Relaxed structures: P63/mmc La(0001) on P63/mmc Hf2S(10-10)

13 cells of La(0001) on 4 of Hf2S(10-10), with [2-750] along [1-210]; the film is strained by +0.0% and −0.4% in the plane and +0.5% along its normal. The learned potential PET-MAD placed the film on the substrate, for up to three pairs of terminations. DFT then relaxed up to 6 Å on each side of the interface, with the rest of the substrate held and the rest of the film rigid, and the same atoms of each slab alone.

The interface (Hf64La52S32), relaxed in r2SCAN+rVV10:
148
Lattice="-13.463 0 0 -6.7315 -11.71 0 0 0 35.84" pbc="T T F"
S -13.462 -2.928 6.939
S -10.096 -2.928 6.939
S -6.731 -2.928 6.939
S -3.365 -2.928 6.939
Hf -15.144 -4.615 7.992
Hf -11.779 -4.615 7.992
Hf -8.413 -4.615 7.992
Hf -5.047 -4.615 7.992
Hf -11.785 -1.236 7.988
Hf -8.419 -1.236 7.988
Hf -5.053 -1.236 7.988
Hf -1.687 -1.236 7.988
Hf -16.831 -10.644 8.97
Hf -13.465 -10.644 8.97
Hf -10.099 -10.644 8.97
Hf -6.734 -10.644 8.97
Hf -16.827 -6.926 8.971
Hf -13.461 -6.926 8.971
Hf -10.095 -6.926 8.971
Hf -6.73 -6.926 8.971
S -15.145 -8.783 9.746
S -11.779 -8.783 9.746
S -8.414 -8.783 9.746
S -5.048 -8.783 9.746
S -11.782 -2.926 9.923
S -8.416 -2.926 9.923
S -5.051 -2.926 9.923
S -1.685 -2.926 9.923
Hf -13.466 -4.681 10.869
Hf -10.101 -4.681 10.869
Hf -6.735 -4.681 10.869
Hf -3.369 -4.681 10.869
Hf -13.464 -1.171 10.872
Hf -10.098 -1.171 10.872
Hf -6.733 -1.171 10.872
Hf -3.367 -1.171 10.872
Hf -18.511 -10.511 11.801
Hf -15.146 -10.511 11.801
Hf -11.78 -10.511 11.801
Hf -8.414 -10.511 11.801
Hf -15.146 -7.05 11.803
Hf -11.781 -7.05 11.803
Hf -8.415 -7.05 11.803
Hf -5.049 -7.05 11.803
S -16.829 -8.783 12.789
S -13.463 -8.783 12.789
S -10.097 -8.783 12.789
S -6.731 -8.783 12.789
S -13.463 -2.928 12.789
S -10.097 -2.928 12.789
S -6.732 -2.928 12.789
S -3.366 -2.928 12.789
Hf -15.151 -4.672 13.742
Hf -5.053 -4.674 13.749
Hf -5.054 -1.193 13.732
Hf -1.679 -1.191 13.743
Hf -11.784 -4.655 13.751
Hf -8.408 -4.648 13.774
Hf -11.774 -1.183 13.763
Hf -8.418 -1.194 13.762
Hf -6.742 -10.551 14.701
Hf -16.825 -10.549 14.73
Hf -13.463 -10.542 14.706
Hf -10.11 -10.543 14.676
Hf -16.832 -7.022 14.726
Hf -13.472 -7.018 14.697
Hf -10.104 -7.026 14.671
Hf -6.732 -7.01 14.723
S -15.145 -8.787 15.707
S -11.788 -8.794 15.655
S -8.424 -8.795 15.654
S -5.065 -8.78 15.69
S -5.039 -2.961 15.681
S -15.139 -2.949 15.683
S -11.753 -2.903 15.719
S -8.371 -2.887 15.757
Hf -10.065 -4.656 16.571
Hf -6.655 -1.157 16.619
Hf -3.353 -1.192 16.575
Hf -3.368 -4.666 16.715
Hf -13.467 -4.635 16.654
Hf -13.474 -1.205 16.684
Hf -6.695 -4.649 16.795
Hf -10.086 -1.19 16.773
Hf -11.834 -6.952 17.475
Hf -8.497 -7.037 17.516
Hf -8.464 -10.575 17.567
Hf -18.596 -10.527 17.596
Hf -15.108 -10.532 17.643
Hf -11.727 -10.548 17.588
Hf -5.088 -7.068 17.646
Hf -15.168 -7.001 17.597
S -10.184 -8.697 18.49
S -16.901 -8.905 18.688
S -13.446 -8.734 18.674
S -6.893 -8.746 18.68
La -7.648 -2.186 19.408
La -11.02 -3.924 19.523
La -3.567 -1.246 19.731
La -4.461 -4.81 19.936
La -14.447 -4.565 19.854
La -13.417 -0.759 19.964
La -7.526 -5.753 20.201
La -10.024 -0.053 20.171
La -11.594 -7.194 20.634
La -13.21 -10.808 20.751
La -8.988 -9.658 20.839
La -15.346 -7.845 20.846
La -5.348 -8.844 21.032
La -8.911 -4.099 22.931
La -5.212 -3.049 22.896
La -1.523 -2.34 23.084
La -12.464 -5.03 23.168
La -11.405 -1.446 23.245
La -9.571 -7.594 23.346
La -16.157 -5.807 23.305
La -7.833 -0.76 23.338
La -10.866 -11.398 23.43
La -7.204 -10.597 23.432
La -16.857 -9.665 23.427
La -6.051 -6.66 23.377
La -13.288 -8.634 23.509
La -16.512 -11.677 26.317
La -12.887 -10.777 26.317
La -9.262 -9.876 26.317
La -5.638 -8.975 26.317
La -15.476 -8.074 26.317
La -11.851 -7.174 26.317
La -8.227 -6.273 26.317
La -4.602 -5.372 26.317
La -14.44 -4.471 26.317
La -10.816 -3.571 26.317
La -7.191 -2.67 26.317
La -3.567 -1.769 26.317
La -13.405 -0.868 26.317
La -18.588 -11.053 29.086
La -14.964 -10.152 29.086
La -11.339 -9.251 29.086
La -7.714 -8.351 29.086
La -17.553 -7.45 29.086
La -13.928 -6.549 29.086
La -10.303 -5.648 29.086
La -6.679 -4.747 29.086
La -3.054 -3.847 29.086
La -12.893 -2.946 29.086
La -9.268 -2.045 29.086
La -5.643 -1.144 29.086
La -2.018 -0.244 29.086

The strained slab of P63/mmc La(0001) alone (La52), relaxed in r2SCAN+rVV10:
52
Lattice="-13.463 0 0 -6.7315 -11.71 0 0 0 22.4" pbc="T T F"
La -16.527 -11.503 6.836
La -12.908 -10.608 6.834
La -9.274 -9.698 6.837
La -5.654 -8.81 6.825
La -15.484 -7.904 6.838
La -11.86 -7.001 6.831
La -8.241 -6.101 6.835
La -4.618 -5.194 6.841
La -14.459 -4.297 6.828
La -10.83 -3.4 6.838
La -7.199 -2.498 6.831
La -3.578 -1.605 6.831
La -13.413 -0.696 6.839
La -10.818 -11.193 9.656
La -7.196 -10.295 9.665
La -17.031 -9.398 9.66
La -13.406 -8.496 9.668
La -9.777 -7.596 9.674
La -6.153 -6.69 9.671
La -15.996 -5.79 9.663
La -12.37 -4.89 9.661
La -8.75 -3.991 9.66
La -5.12 -3.093 9.671
La -1.494 -2.19 9.675
La -11.331 -1.288 9.674
La -7.706 -0.385 9.671
La -16.515 -11.514 12.769
La -12.89 -10.613 12.769
La -9.266 -9.713 12.769
La -5.641 -8.812 12.769
La -15.479 -7.911 12.769
La -11.855 -7.01 12.769
La -8.23 -6.11 12.769
La -4.606 -5.209 12.769
La -14.444 -4.308 12.769
La -10.819 -3.407 12.769
La -7.195 -2.506 12.769
La -3.57 -1.606 12.769
La -13.408 -0.705 12.769
La -18.592 -10.89 15.538
La -14.967 -9.989 15.538
La -11.342 -9.088 15.538
La -7.718 -8.187 15.538
La -17.556 -7.287 15.538
La -13.931 -6.386 15.538
La -10.307 -5.485 15.538
La -6.682 -4.584 15.538
La -3.058 -3.684 15.538
La -12.896 -2.783 15.538
La -9.271 -1.882 15.538
La -5.646 -0.981 15.538
La -2.022 -0.08 15.538
